Relaxed point defects in ScYSnMg7 (P4/mmm)

Each is one defect in a periodic cell, named by the atoms that it adds and removes. Nearby atoms may have rearranged, and its site needn't be the most stable one. Unless it was free, the lattice is the bulk crystal's, which may come from another functional.

One interstitial H atom (HMg56Sc8Sn8Y8, net moment 2.7 μB), relaxed in r2SCAN with the lattice free:
81
Lattice="-4.4587 -4.4587 0 0 -8.9174 -0.0001 0 22.293 48.0604" pbc="T T T"
Sc -2.275 -8.901 0.014
Sc -0.012 -6.706 0.014
Sc -2.207 -4.443 0.014
Sc -0.011 -2.18 0.014
Sn -0.012 -4.443 2.158
Sn -0.012 0.016 2.158
Y -2.241 -6.672 2.708
Y -2.241 -2.214 2.708
Mg -2.79 -8.902 5.131
Mg -1.692 -4.443 5.131
Mg -0.012 -1.664 5.131
Mg -0.012 1.696 5.131
Mg -2.241 -6.672 7.383
Mg -2.241 -2.214 7.383
Mg -0.012 -4.443 7.634
Mg -0.012 0.016 7.634
Mg -2.232 -4.443 9.788
Mg -0.012 -2.204 9.788
Mg -2.251 0.016 9.788
Mg -0.012 2.235 9.788
Mg -2.241 -2.214 12.055
Mg -0.012 0.016 12.056
Mg -2.241 2.245 12.055
Mg -0.012 4.474 12.056
Mg -2.251 -4.443 14.32
Mg -0.012 -2.224 14.32
Mg -2.231 0.016 14.32
Mg -0.012 2.255 14.32
Mg -0.012 0.016 16.472
Mg -0.012 4.474 16.472
Mg -2.241 -2.214 16.728
Mg -2.241 2.245 16.731
Mg -1.696 0.016 18.967
Mg -0.012 2.79 18.967
Mg -2.786 4.474 18.967
Mg -0.012 6.159 18.967
Y -2.241 2.245 21.365
Y -2.241 6.704 21.388
Sn -0.012 4.474 21.912
Sn -0.012 8.933 21.912
Sc -2.241 0.007 24.062
Sc -0.003 2.245 24.062
Sc -2.241 4.483 24.062
Sc -0.02 6.704 24.062
H -2.241 2.245 24.352
Sn -0.012 4.474 26.215
Sn -0.012 8.933 26.215
Y -2.241 2.245 26.709
Y -2.241 6.704 26.72
Mg -1.707 4.47 29.129
Mg -0.007 7.238 29.129
Mg -2.776 8.937 29.129
Mg -0.016 10.628 29.129
Mg -2.241 6.704 31.359
Mg -2.241 11.162 31.367
Mg -0.012 8.933 31.617
Mg -0.012 13.392 31.617
Mg -2.251 8.932 33.771
Mg -0.011 11.152 33.771
Mg -2.231 13.393 33.771
Mg -0.013 15.631 33.771
Mg -2.241 6.703 36.036
Mg -0.012 8.933 36.035
Mg -2.241 11.162 36.036
Mg -0.012 13.392 36.035
Mg -2.232 8.933 38.303
Mg -0.012 11.172 38.304
Mg -2.251 13.392 38.304
Mg -0.012 15.611 38.304
Mg -0.012 13.392 40.457
Mg -0.012 17.85 40.457
Mg -2.241 11.162 40.707
Mg -2.241 15.621 40.709
Mg -0.013 11.712 42.96
Mg -2.791 13.391 42.96
Mg -0.011 15.071 42.96
Mg -1.692 17.851 42.96
Y -2.241 11.162 45.383
Y -2.241 15.621 45.382
Sn -0.012 13.391 45.931
Sn -0.012 17.85 45.931
